Relaxed structures from a DFT study of gaseous RuO3F2; name: difluorotrioxoruthenium

They can include metastable forms and fragments. An ion may have rearranged or come apart. Learned potentials proposed many of the starting structures.

The neutral form of RuO3F2 (2 F, 3 O and 1 Ru atoms, singlet), relaxed in ωB97X-D3(BJ):
6
pbc="F F F"
Ru 0.005 0.029 -0.033
O 0.191 1.101 -1.248
O 1.362 -0.803 0.518
O -1.536 -0.193 0.611
F -0.338 -1.431 -1.177
F 0.317 1.297 1.329

The cation of RuO3F2 (2 F, 3 O and 1 Ru atoms, charge +1, doublet), relaxed in ωB97X-D3(BJ):
6
pbc="F F F"
Ru -0.176 0.053 0.334
O -1.216 0.611 1.373
O 0.31 0.935 -1.382
O -0.462 -0.03 -1.634
F 0.01 -1.742 0.405
F 1.534 0.173 0.904

The anion of RuO3F2 (2 F, 3 O and 1 Ru atoms, charge -1, doublet), relaxed in ωB97X-D3(BJ):
6
pbc="F F F"
Ru 0.021 -0.013 0.011
O 0.155 1.079 -1.282
O 1.325 -0.814 0.683
O -1.578 -0.203 0.546
F -0.21 -1.493 -1.247
F 0.287 1.444 1.289
